Relaxed structures: Cs4SnS4

In Cs4SnS4, every Cs atom was replaced by K, Rb or Tl. Each began in the structure of Cs4SnS4, and the atoms and the lattice relaxed within its symmetry.

K4SnS4 (P-43m), relaxed in PBEsol (VASP):
{"group": "P-43m", "cell": {"a": 6.45}, "sites": [["K", "4e", 0.2144, 0.2144, 0.7856], ["S", "4e", 0.2844, 0.2844, 0.2844], ["Sn", "1b", 0.5, 0.5, 0.5]]}

Rb4SnS4 (P-43m), relaxed in PBEsol (VASP):
{"group": "P-43m", "cell": {"a": 6.674}, "sites": [["Rb", "4e", 0.2127, 0.2127, 0.7873], ["S", "4e", 0.2913, 0.2913, 0.2913], ["Sn", "1b", 0.5, 0.5, 0.5]]}

Rb4SnS4 (P-43m), held on the lattice of Cs4SnS4, relaxed in PBEsol (VASP):
{"group": "P-43m", "cell": {"a": 6.925}, "sites": [["Rb", "4e", 0.2197, 0.2197, 0.7803], ["S", "4e", 0.2978, 0.2978, 0.2978], ["Sn", "1b", 0.5, 0.5, 0.5]]}
